Relaxed structures from a DFT study of O at the Σ7 (321)[-111] symmetric tilt grain boundary in bcc Mo

They can include metastable forms and reference structures, such as a clean host or a free molecule. Learned potentials proposed many of the starting structures, and made any amorphous part.

A slab (Mo150O), relaxed in r2SCAN with the first 20 atoms held:
151
Lattice="7.2764 6.8065 0 -6.3669 6.8065 0 0 0 37.22" pbc="T T F"
Mo 0.014 1.483 17.141
Mo -3.624 8.29 17.141
Mo -0.895 8.29 17.141
Mo 1.833 8.29 17.141
Mo 4.562 8.29 17.141
Mo -2.746 5.765 18.059
Mo -0.018 5.765 18.059
Mo 2.711 5.765 18.059
Mo 5.44 5.765 18.059
Mo 1.801 12.571 18.059
Mo -0.871 1.008 19.441
Mo -4.51 7.814 19.441
Mo -1.781 7.814 19.441
Mo 0.948 7.814 19.441
Mo 3.676 7.814 19.441
Mo -1.858 3.556 19.504
Mo 0.871 3.555 19.504
Mo 3.599 3.556 19.504
Mo -0.039 10.362 19.504
Mo 2.69 10.362 19.504
O -1.374 10.69 5.795
Mo -2.736 5.782 6.515
Mo -0.03 5.797 6.499
Mo 2.581 5.836 6.496
Mo 5.402 5.766 6.477
Mo 1.794 12.613 6.511
Mo -1.864 3.381 7.234
Mo 0.889 3.373 7.242
Mo -2.778 10.148 7.167
Mo 0.015 10.146 7.216
Mo 2.691 10.188 7.238
Mo 3.641 7.764 7.946
Mo -0.912 0.986 7.966
Mo -4.553 7.764 7.96
Mo -1.836 7.761 7.984
Mo 0.914 7.769 7.97
Mo -3.613 5.324 8.823
Mo -0.883 5.318 8.827
Mo 1.841 5.311 8.818
Mo 4.569 5.323 8.808
Mo 0.929 12.143 8.804
Mo 0.03 2.884 9.649
Mo -0.888 9.706 9.637
Mo -2.705 2.901 9.653
Mo 2.748 2.897 9.67
Mo 1.853 9.706 9.662
Mo -5.431 7.266 10.511
Mo -2.704 7.27 10.499
Mo 0.029 7.271 10.507
Mo 2.757 7.264 10.502
Mo 5.477 7.271 10.503
Mo -1.812 4.827 11.37
Mo 0.912 4.834 11.375
Mo 3.64 4.827 11.368
Mo -0.002 11.634 11.362
Mo 2.729 11.637 11.37
Mo -0.906 2.399 12.199
Mo 1.825 2.4 12.195
Mo -1.813 9.206 12.206
Mo 0.91 9.208 12.199
Mo 3.643 9.206 12.202
Mo -3.634 6.776 13.043
Mo -0.909 6.779 13.041
Mo 1.822 6.777 13.04
Mo 4.55 6.778 13.04
Mo 0.909 13.584 13.039
Mo -2.72 4.346 13.893
Mo 0.009 4.344 13.892
Mo 2.739 4.346 13.893
Mo -0.9 11.153 13.89
Mo 1.827 11.153 13.892
Mo 0.915 1.925 14.708
Mo -2.722 8.733 14.703
Mo 0.007 8.732 14.705
Mo 2.735 8.733 14.705
Mo 5.463 8.732 14.706
Mo -4.549 6.284 15.542
Mo -1.82 6.283 15.545
Mo 0.907 6.283 15.543
Mo 3.636 6.282 15.542
Mo 6.365 6.283 15.543
Mo -0.898 3.863 16.477
Mo 1.832 3.863 16.474
Mo -1.806 10.669 16.475
Mo 0.922 10.67 16.474
Mo 3.65 10.669 16.473
Mo -2.756 5.811 20.867
Mo -0.028 5.811 20.868
Mo 2.701 5.811 20.867
Mo 5.43 5.811 20.867
Mo 1.792 12.617 20.867
Mo -0.002 1.533 21.751
Mo -3.64 8.34 21.751
Mo -0.912 8.34 21.751
Mo 1.817 8.34 21.751
Mo 4.546 8.34 21.752
Mo -3.637 3.908 22.44
Mo -0.909 3.909 22.44
Mo 1.82 3.909 22.44
Mo -1.818 10.715 22.44
Mo 0.91 10.715 22.44
Mo -4.572 6.334 23.366
Mo -1.843 6.334 23.366
Mo 0.885 6.334 23.366
Mo 3.614 6.334 23.366
Mo 6.343 6.334 23.366
Mo -1.841 1.973 24.19
Mo 0.887 1.973 24.19
Mo -2.751 8.78 24.19
Mo -0.022 8.78 24.19
Mo 2.706 8.78 24.19
Mo -2.745 4.388 25.006
Mo -0.017 4.388 25.006
Mo 2.712 4.388 25.006
Mo -0.926 11.194 25.006
Mo 1.802 11.194 25.005
Mo -3.658 6.82 25.859
Mo -0.929 6.82 25.859
Mo 1.799 6.82 25.859
Mo 4.528 6.82 25.859
Mo 7.257 6.82 25.859
Mo -0.909 2.456 26.721
Mo 1.82 2.456 26.721
Mo -1.818 9.262 26.721
Mo 0.91 9.262 26.721
Mo 3.639 9.262 26.721
Mo -4.538 4.881 27.568
Mo -1.81 4.881 27.568
Mo 0.919 4.881 27.567
Mo 3.648 4.881 27.568
Mo 0.01 11.688 27.567
Mo -5.454 7.317 28.402
Mo -2.726 7.316 28.402
Mo 0.003 7.317 28.402
Mo 2.731 7.317 28.402
Mo 5.46 7.317 28.402
Mo -0.021 2.936 29.27
Mo 2.708 2.936 29.27
Mo -0.93 9.743 29.27
Mo 1.798 9.743 29.27
Mo 4.527 9.743 29.27
Mo -3.71 5.361 29.975
Mo -0.981 5.361 29.975
Mo 1.748 5.361 29.975
Mo 4.476 5.361 29.975
Mo 0.838 12.168 29.975
Mo -4.591 7.759 30.718
Mo -1.862 7.759 30.718
Mo 0.866 7.759 30.718
Mo 3.595 7.759 30.718
Mo 6.324 7.759 30.718

A slab (Mo150O), relaxed in r2SCAN with the first 20 atoms held:
151
Lattice="7.2764 6.8065 0 -6.3669 6.8065 0 0 0 37.22" pbc="T T F"
Mo 0.014 1.483 17.141
Mo -3.624 8.29 17.141
Mo -0.895 8.29 17.141
Mo 1.833 8.29 17.141
Mo 4.562 8.29 17.141
Mo -2.746 5.765 18.059
Mo -0.018 5.765 18.059
Mo 2.711 5.765 18.059
Mo 5.44 5.765 18.059
Mo 1.801 12.571 18.059
Mo -0.871 1.008 19.441
Mo -4.51 7.814 19.441
Mo -1.781 7.814 19.441
Mo 0.948 7.814 19.441
Mo 3.676 7.814 19.441
Mo -1.858 3.556 19.504
Mo 0.871 3.555 19.504
Mo 3.599 3.556 19.504
Mo -0.039 10.362 19.504
Mo 2.69 10.362 19.504
O -0.451 3.89 5.793
Mo -2.862 5.839 6.495
Mo -0.042 5.771 6.474
Mo 2.717 5.813 6.509
Mo 5.462 5.786 6.514
Mo 1.801 12.608 6.498
Mo -1.856 3.345 7.165
Mo 0.936 3.345 7.214
Mo 3.612 3.386 7.236
Mo -0.033 10.192 7.234
Mo 2.719 10.182 7.24
Mo -1.806 7.768 7.945
Mo -4.532 7.774 7.968
Mo 0.918 7.797 7.964
Mo 3.645 7.77 7.959
Mo 6.362 7.766 7.983
Mo -3.605 5.315 8.816
Mo -0.878 5.327 8.805
Mo 1.85 5.341 8.802
Mo 4.584 5.328 8.821
Mo 0.948 12.129 8.825
Mo 0.031 2.903 9.635
Mo 1.858 9.695 9.647
Mo -2.699 2.901 9.668
Mo 2.773 2.903 9.66
Mo -0.876 9.711 9.652
Mo -5.42 7.274 10.505
Mo -2.692 7.268 10.501
Mo 0.028 7.274 10.502
Mo 2.764 7.27 10.51
Mo 5.491 7.273 10.498
Mo -1.809 4.83 11.367
Mo 0.915 4.83 11.361
Mo 3.646 4.834 11.369
Mo 0.015 11.636 11.368
Mo 2.739 11.643 11.373
Mo -0.896 2.403 12.204
Mo 1.827 2.404 12.197
Mo -1.808 9.209 12.201
Mo 0.92 9.208 12.198
Mo 3.651 9.209 12.194
Mo -3.63 6.779 13.039
Mo -0.902 6.78 13.038
Mo 1.824 6.779 13.038
Mo 4.557 6.778 13.042
Mo 0.916 13.588 13.04
Mo -2.714 4.348 13.892
Mo 0.015 4.348 13.889
Mo 2.742 4.348 13.891
Mo -0.896 11.154 13.892
Mo 1.833 11.152 13.891
Mo 0.921 1.927 14.704
Mo -2.719 8.735 14.704
Mo 0.009 8.734 14.705
Mo 2.738 8.733 14.707
Mo 5.468 8.735 14.702
Mo -4.547 6.284 15.543
Mo -1.818 6.283 15.541
Mo 0.91 6.284 15.542
Mo 3.639 6.285 15.542
Mo 6.369 6.284 15.544
Mo -0.895 3.863 16.474
Mo 1.833 3.864 16.474
Mo -1.805 10.67 16.472
Mo 0.923 10.67 16.476
Mo 3.653 10.67 16.474
Mo -2.753 5.812 20.867
Mo -0.023 5.812 20.867
Mo 2.705 5.812 20.867
Mo 5.434 5.812 20.867
Mo 1.795 12.619 20.868
Mo 0.002 1.534 21.752
Mo -3.637 8.341 21.752
Mo -0.908 8.341 21.752
Mo 1.821 8.34 21.752
Mo 4.549 8.341 21.752
Mo -3.633 3.909 22.44
Mo -0.904 3.91 22.44
Mo 1.825 3.909 22.44
Mo -1.814 10.716 22.44
Mo 0.915 10.716 22.44
Mo -4.567 6.336 23.367
Mo -1.838 6.336 23.366
Mo 0.891 6.336 23.366
Mo 3.619 6.336 23.366
Mo 6.348 6.336 23.366
Mo -1.836 1.975 24.19
Mo 0.893 1.975 24.19
Mo -2.745 8.781 24.191
Mo -0.016 8.781 24.191
Mo 2.712 8.781 24.19
Mo -2.739 4.39 25.006
Mo -0.01 4.39 25.006
Mo 2.718 4.39 25.006
Mo -0.92 11.196 25.006
Mo 1.809 11.196 25.006
Mo -0.013 0.016 25.86
Mo -3.651 6.822 25.86
Mo -0.922 6.822 25.86
Mo 1.806 6.822 25.86
Mo 4.535 6.822 25.86
Mo -0.901 2.458 26.722
Mo 1.827 2.458 26.722
Mo -1.811 9.265 26.722
Mo 0.918 9.265 26.722
Mo 3.647 9.265 26.722
Mo -4.531 4.884 27.568
Mo -1.802 4.884 27.568
Mo 0.927 4.884 27.568
Mo 3.655 4.884 27.568
Mo 0.017 11.69 27.568
Mo -5.447 7.319 28.403
Mo -2.718 7.319 28.403
Mo 0.011 7.319 28.403
Mo 2.739 7.319 28.403
Mo 5.468 7.319 28.403
Mo -2.741 2.939 29.271
Mo -0.013 2.939 29.271
Mo 2.716 2.939 29.271
Mo -0.922 9.745 29.271
Mo 1.806 9.745 29.271
Mo -3.702 5.364 29.975
Mo -0.973 5.364 29.975
Mo 1.756 5.364 29.975
Mo 4.484 5.364 29.975
Mo 0.846 12.17 29.975
Mo -4.583 7.762 30.719
Mo -1.854 7.762 30.719
Mo 0.875 7.762 30.719
Mo 3.603 7.762 30.719
Mo 6.332 7.762 30.719

A slab (Mo150O), relaxed in r2SCAN with the first 20 atoms held:
151
Lattice="7.2764 6.8065 0 -6.3669 6.8065 0 0 0 37.22" pbc="T T F"
Mo 0.014 1.483 17.141
Mo -3.624 8.29 17.141
Mo -0.895 8.29 17.141
Mo 1.833 8.29 17.141
Mo 4.562 8.29 17.141
Mo -2.746 5.765 18.059
Mo -0.018 5.765 18.059
Mo 2.711 5.765 18.059
Mo 5.44 5.765 18.059
Mo 1.801 12.571 18.059
Mo -0.871 1.008 19.441
Mo -4.51 7.814 19.441
Mo -1.781 7.814 19.441
Mo 0.948 7.814 19.441
Mo 3.676 7.814 19.441
Mo -1.858 3.556 19.504
Mo 0.871 3.555 19.504
Mo 3.599 3.556 19.504
Mo -0.039 10.362 19.504
Mo 2.69 10.362 19.504
Mo -2.734 5.774 6.503
Mo -0.006 5.774 6.503
Mo 2.723 5.774 6.503
Mo 5.452 5.774 6.503
Mo 1.813 12.581 6.503
Mo -1.853 3.375 7.245
Mo 0.876 3.375 7.245
Mo 3.605 3.375 7.245
Mo -0.033 10.181 7.245
Mo 2.695 10.181 7.245
Mo -4.537 7.757 7.954
Mo -1.808 7.757 7.954
Mo 0.92 7.757 7.954
Mo 3.649 7.757 7.954
Mo 6.378 7.757 7.954
Mo -3.6 5.328 8.82
Mo -0.872 5.328 8.82
Mo 1.857 5.328 8.82
Mo 4.586 5.328 8.82
Mo 0.947 12.135 8.82
Mo -2.687 2.897 9.653
Mo 0.042 2.897 9.653
Mo 2.77 2.897 9.653
Mo -0.868 9.704 9.653
Mo 1.861 9.704 9.653
Mo -5.423 7.271 10.5
Mo -2.695 7.271 10.501
Mo 0.034 7.271 10.5
Mo 2.763 7.27 10.5
Mo 5.491 7.271 10.5
Mo -1.807 4.832 11.369
Mo 0.922 4.832 11.369
Mo 3.651 4.832 11.369
Mo 0.012 11.638 11.369
Mo 2.741 11.638 11.369
Mo -0.898 2.402 12.2
Mo 1.83 2.402 12.2
Mo -1.808 9.209 12.2
Mo 0.921 9.209 12.2
Mo 3.649 9.209 12.2
Mo -3.63 6.78 13.039
Mo -0.901 6.78 13.039
Mo 1.827 6.78 13.039
Mo 4.556 6.78 13.039
Mo 0.918 13.586 13.039
Mo -2.714 4.347 13.891
Mo 0.015 4.347 13.891
Mo 2.744 4.347 13.891
Mo -0.895 11.154 13.891
Mo 1.834 11.154 13.892
Mo 0.92 1.928 14.705
Mo -2.718 8.734 14.705
Mo 0.011 8.734 14.705
Mo 2.739 8.734 14.705
Mo 5.468 8.734 14.705
Mo -4.545 6.285 15.542
Mo -1.817 6.285 15.543
Mo 0.912 6.285 15.542
Mo 3.64 6.285 15.542
Mo 6.369 6.285 15.542
Mo -0.895 3.864 16.473
Mo 1.834 3.864 16.473
Mo -1.804 10.671 16.473
Mo 0.925 10.67 16.473
Mo 3.653 10.67 16.473
Mo -2.751 5.811 20.867
Mo -0.022 5.809 20.866
Mo 2.705 5.81 20.868
Mo 5.434 5.811 20.867
Mo 1.797 12.617 20.867
Mo 0.002 1.532 21.754
Mo -3.636 8.337 21.752
Mo -0.907 8.336 21.752
Mo 1.823 8.337 21.751
Mo 4.551 8.338 21.751
Mo -3.63 3.906 22.438
Mo -0.902 3.906 22.44
Mo 1.827 3.907 22.442
Mo -1.811 10.712 22.44
Mo 0.917 10.713 22.438
Mo -4.564 6.334 23.364
Mo -1.835 6.331 23.366
Mo 0.893 6.331 23.367
Mo 3.621 6.331 23.366
Mo 6.351 6.333 23.365
Mo -1.833 1.973 24.196
Mo 0.895 1.971 24.193
Mo -2.744 8.777 24.192
Mo -0.012 8.774 24.186
Mo 2.717 8.776 24.19
Mo -2.733 4.389 25.006
Mo -0.01 4.384 25.006
Mo 2.718 4.386 25.009
Mo -0.92 11.193 25.005
Mo 1.813 11.188 25.004
Mo -0.01 0.012 25.859
Mo -3.648 6.816 25.855
Mo -0.917 6.812 25.862
Mo 1.808 6.816 25.857
Mo 4.543 6.818 25.857
Mo -0.892 2.455 26.736
Mo 1.816 2.455 26.729
Mo -1.806 9.257 26.708
Mo 0.918 9.263 26.712
Mo 3.65 9.257 26.728
Mo -4.525 4.88 27.555
Mo -1.793 4.866 27.582
Mo 0.939 4.876 27.581
Mo 3.653 4.885 27.575
Mo 0.023 11.684 27.562
Mo -5.438 7.308 28.395
Mo -2.717 7.321 28.374
Mo 0.024 7.307 28.405
Mo 2.752 7.311 28.381
Mo 5.482 7.316 28.4
Mo 2.777 2.884 29.238
Mo -2.743 2.931 29.26
Mo -0.903 9.744 29.258
Mo 1.82 9.734 29.266
Mo -0.011 2.907 29.385
Mo 1.772 5.312 30.046
Mo -3.69 5.37 29.973
Mo -1.02 5.445 30.019
Mo 4.477 5.351 29.977
Mo 0.851 12.149 29.972
Mo -4.536 7.709 30.724
Mo 3.572 7.723 30.698
Mo 6.355 7.692 30.715
Mo -1.859 7.777 30.734
Mo 0.904 7.794 30.71
O 0.32 4.255 30.93

A slab (Mo150O), relaxed in r2SCAN with the first 20 atoms held:
151
Lattice="7.2764 6.8065 0 -6.3669 6.8065 0 0 0 37.22" pbc="T T F"
Mo 0.014 1.483 17.141
Mo -3.624 8.29 17.141
Mo -0.895 8.29 17.141
Mo 1.833 8.29 17.141
Mo 4.562 8.29 17.141
Mo -2.746 5.765 18.059
Mo -0.018 5.765 18.059
Mo 2.711 5.765 18.059
Mo 5.44 5.765 18.059
Mo 1.801 12.571 18.059
Mo -0.871 1.008 19.441
Mo -4.51 7.814 19.441
Mo -1.781 7.814 19.441
Mo 0.948 7.814 19.441
Mo 3.676 7.814 19.441
Mo -1.858 3.556 19.504
Mo 0.871 3.555 19.504
Mo 3.599 3.556 19.504
Mo -0.039 10.362 19.504
Mo 2.69 10.362 19.504
O 2.286 3.893 5.794
Mo -2.743 5.807 6.497
Mo -0.13 5.847 6.495
Mo 2.689 5.777 6.471
Mo 5.45 5.819 6.508
Mo 1.828 12.598 6.515
Mo -1.825 3.382 7.239
Mo 0.878 3.353 7.164
Mo -2.696 10.157 7.215
Mo -0.021 10.197 7.236
Mo 2.7 10.197 7.233
Mo 0.928 7.775 7.946
Mo -0.899 0.97 7.958
Mo -4.549 7.771 7.983
Mo -1.8 7.779 7.968
Mo 3.651 7.801 7.962
Mo -3.596 5.328 8.824
Mo -0.873 5.321 8.816
Mo 1.854 5.332 8.804
Mo 4.583 5.346 8.801
Mo 0.949 12.14 8.82
Mo -2.686 2.894 9.647
Mo 2.763 2.908 9.634
Mo 0.033 2.906 9.667
Mo -0.861 9.714 9.661
Mo 1.857 9.716 9.651
Mo -5.42 7.278 10.498
Mo -2.687 7.279 10.505
Mo 0.04 7.272 10.501
Mo 2.76 7.279 10.501
Mo 5.496 7.274 10.509
Mo -1.805 4.841 11.373
Mo 0.922 4.834 11.366
Mo 3.647 4.834 11.36
Mo 0.011 11.644 11.369
Mo 2.746 11.641 11.368
Mo -0.894 2.406 12.193
Mo 1.835 2.406 12.204
Mo -1.808 9.214 12.197
Mo 0.924 9.212 12.201
Mo 3.652 9.212 12.198
Mo -3.629 6.785 13.04
Mo -0.898 6.782 13.038
Mo 1.829 6.784 13.038
Mo 4.555 6.783 13.038
Mo 0.921 13.588 13.041
Mo -2.712 4.348 13.891
Mo 0.017 4.35 13.892
Mo 2.745 4.351 13.889
Mo -0.895 11.157 13.89
Mo 1.835 11.157 13.892
Mo 0.921 1.93 14.702
Mo -2.716 8.736 14.704
Mo 0.011 8.737 14.704
Mo 2.74 8.736 14.705
Mo 5.468 8.735 14.707
Mo -4.544 6.285 15.544
Mo -1.817 6.285 15.542
Mo 0.912 6.285 15.541
Mo 3.64 6.285 15.542
Mo 6.369 6.286 15.541
Mo -0.894 3.864 16.474
Mo 1.835 3.864 16.474
Mo -1.804 10.671 16.474
Mo 0.924 10.671 16.472
Mo 3.652 10.671 16.476
Mo -2.745 5.809 20.866
Mo -0.016 5.809 20.866
Mo 2.713 5.809 20.866
Mo 5.442 5.809 20.866
Mo 1.803 12.615 20.866
Mo 0.01 1.528 21.752
Mo -3.628 8.335 21.752
Mo -0.899 8.335 21.752
Mo 1.829 8.335 21.752
Mo 4.558 8.335 21.752
Mo -3.622 3.904 22.439
Mo -0.894 3.904 22.439
Mo 1.835 3.904 22.439
Mo -1.803 10.71 22.439
Mo 0.925 10.71 22.439
Mo -4.556 6.329 23.366
Mo -1.827 6.329 23.366
Mo 0.902 6.329 23.366
Mo 3.63 6.329 23.366
Mo 6.359 6.329 23.366
Mo -1.824 1.968 24.19
Mo 0.905 1.968 24.19
Mo -2.733 8.774 24.19
Mo -0.004 8.774 24.19
Mo 2.724 8.774 24.19
Mo -2.726 4.383 25.005
Mo 0.002 4.383 25.005
Mo 2.731 4.383 25.005
Mo -0.907 11.189 25.005
Mo 1.821 11.189 25.005
Mo 0 0.008 25.859
Mo -3.638 6.815 25.859
Mo -0.909 6.815 25.859
Mo 1.819 6.815 25.859
Mo 4.548 6.815 25.859
Mo -0.888 2.451 26.721
Mo 1.841 2.451 26.721
Mo -1.797 9.257 26.721
Mo 0.932 9.257 26.721
Mo 3.66 9.257 26.721
Mo -4.516 4.876 27.568
Mo -1.788 4.876 27.567
Mo 0.941 4.876 27.568
Mo 3.67 4.876 27.567
Mo 0.031 11.682 27.568
Mo -5.432 7.311 28.402
Mo -2.703 7.311 28.402
Mo 0.026 7.311 28.402
Mo 2.754 7.311 28.402
Mo 5.483 7.311 28.402
Mo -2.726 2.931 29.27
Mo 0.002 2.931 29.27
Mo 2.731 2.931 29.27
Mo -0.907 9.737 29.27
Mo 1.821 9.737 29.27
Mo -3.686 5.356 29.974
Mo -0.958 5.356 29.974
Mo 1.771 5.356 29.974
Mo 4.5 5.356 29.974
Mo 0.861 12.162 29.974
Mo -4.567 7.754 30.718
Mo -1.839 7.754 30.718
Mo 0.89 7.754 30.718
Mo 3.619 7.754 30.718
Mo 6.347 7.754 30.718

A slab (Mo150O), relaxed in r2SCAN with the first 20 atoms held:
151
Lattice="7.2764 6.8065 0 -6.3669 6.8065 0 0 0 37.22" pbc="T T F"
Mo 0.014 1.483 17.141
Mo -3.624 8.29 17.141
Mo -0.895 8.29 17.141
Mo 1.833 8.29 17.141
Mo 4.562 8.29 17.141
Mo -2.746 5.765 18.059
Mo -0.018 5.765 18.059
Mo 2.711 5.765 18.059
Mo 5.44 5.765 18.059
Mo 1.801 12.571 18.059
Mo -0.871 1.008 19.441
Mo -4.51 7.814 19.441
Mo -1.781 7.814 19.441
Mo 0.948 7.814 19.441
Mo 3.676 7.814 19.441
Mo -1.858 3.556 19.504
Mo 0.871 3.555 19.504
Mo 3.599 3.556 19.504
Mo -0.039 10.362 19.504
Mo 2.69 10.362 19.504
O 1.233 4.724 5.546
Mo 2.768 5.671 6.477
Mo -2.766 5.804 6.506
Mo -0.165 5.817 6.478
Mo 5.457 5.772 6.506
Mo 1.807 12.583 6.506
Mo 0.903 3.382 7.159
Mo -0.003 10.165 7.25
Mo 2.685 10.172 7.243
Mo -1.868 3.383 7.258
Mo -2.679 10.154 7.269
Mo 0.926 7.731 7.943
Mo 3.661 7.744 7.934
Mo -4.542 7.784 7.948
Mo -0.887 0.964 7.956
Mo -1.806 7.776 7.984
Mo -3.61 5.33 8.83
Mo -0.894 5.308 8.822
Mo 1.854 5.315 8.81
Mo 4.6 5.335 8.825
Mo 0.956 12.14 8.825
Mo -2.69 2.894 9.648
Mo 0.044 2.893 9.652
Mo 2.758 2.901 9.654
Mo -0.86 9.701 9.667
Mo 1.859 9.701 9.658
Mo -5.427 7.275 10.501
Mo -2.701 7.272 10.509
Mo 0.038 7.265 10.498
Mo 2.766 7.27 10.493
Mo 5.491 7.274 10.497
Mo -1.812 4.835 11.371
Mo 0.921 4.832 11.365
Mo 3.65 4.832 11.366
Mo 0.014 11.638 11.373
Mo 2.74 11.634 11.372
Mo -0.899 2.409 12.191
Mo 1.83 2.404 12.203
Mo -1.808 9.209 12.199
Mo 0.924 9.206 12.204
Mo 3.649 9.206 12.199
Mo -3.632 6.784 13.041
Mo -0.901 6.78 13.039
Mo 1.828 6.777 13.039
Mo 4.555 6.781 13.037
Mo 0.917 13.588 13.04
Mo -2.713 4.347 13.893
Mo 0.014 4.348 13.891
Mo 2.743 4.348 13.89
Mo -0.894 11.154 13.893
Mo 1.833 11.154 13.893
Mo 0.918 1.929 14.704
Mo -2.718 8.734 14.706
Mo 0.011 8.733 14.704
Mo 2.739 8.734 14.705
Mo 5.466 8.734 14.707
Mo -4.546 6.286 15.543
Mo -1.818 6.284 15.543
Mo 0.911 6.285 15.541
Mo 3.64 6.284 15.543
Mo 6.368 6.285 15.542
Mo -0.895 3.865 16.475
Mo 1.833 3.864 16.474
Mo -1.804 10.671 16.474
Mo 0.924 10.671 16.474
Mo 3.652 10.67 16.475
Mo -2.752 5.812 20.868
Mo -0.024 5.811 20.867
Mo 2.705 5.811 20.867
Mo 5.434 5.811 20.867
Mo 1.796 12.618 20.867
Mo 0.002 1.534 21.752
Mo -3.636 8.341 21.752
Mo -0.908 8.341 21.751
Mo 1.821 8.34 21.752
Mo 4.549 8.341 21.751
Mo -3.632 3.909 22.441
Mo -0.904 3.909 22.441
Mo 1.825 3.91 22.441
Mo -1.813 10.716 22.441
Mo 0.915 10.716 22.441
Mo -4.566 6.336 23.367
Mo -1.837 6.336 23.367
Mo 0.891 6.335 23.367
Mo 3.62 6.336 23.366
Mo 6.349 6.336 23.367
Mo -1.835 1.975 24.191
Mo 0.894 1.975 24.191
Mo -2.744 8.781 24.191
Mo -0.016 8.781 24.191
Mo 2.713 8.781 24.191
Mo -2.738 4.39 25.006
Mo -0.01 4.39 25.006
Mo 2.719 4.39 25.006
Mo -0.919 11.196 25.006
Mo 1.809 11.196 25.006
Mo -0.012 0.016 25.86
Mo -3.65 6.822 25.86
Mo -0.922 6.822 25.86
Mo 1.807 6.822 25.86
Mo 4.536 6.822 25.86
Mo -0.901 2.458 26.722
Mo 1.828 2.458 26.722
Mo -1.81 9.264 26.722
Mo 0.919 9.264 26.722
Mo 3.647 9.264 26.722
Mo -4.53 4.883 27.569
Mo -1.801 4.883 27.569
Mo 0.928 4.883 27.569
Mo 3.656 4.883 27.569
Mo 0.018 11.69 27.569
Mo -5.446 7.319 28.403
Mo -2.717 7.319 28.403
Mo 0.012 7.319 28.403
Mo 2.74 7.319 28.403
Mo 5.469 7.319 28.403
Mo -2.74 2.939 29.271
Mo -0.012 2.938 29.271
Mo 2.717 2.939 29.271
Mo -0.921 9.745 29.271
Mo 1.807 9.745 29.271
Mo -3.701 5.364 29.976
Mo -0.972 5.364 29.976
Mo 1.757 5.364 29.976
Mo 4.485 5.364 29.976
Mo 0.847 12.17 29.976
Mo -4.582 7.762 30.72
Mo -1.853 7.762 30.72
Mo 0.876 7.762 30.72
Mo 3.604 7.762 30.72
Mo 6.333 7.762 30.72
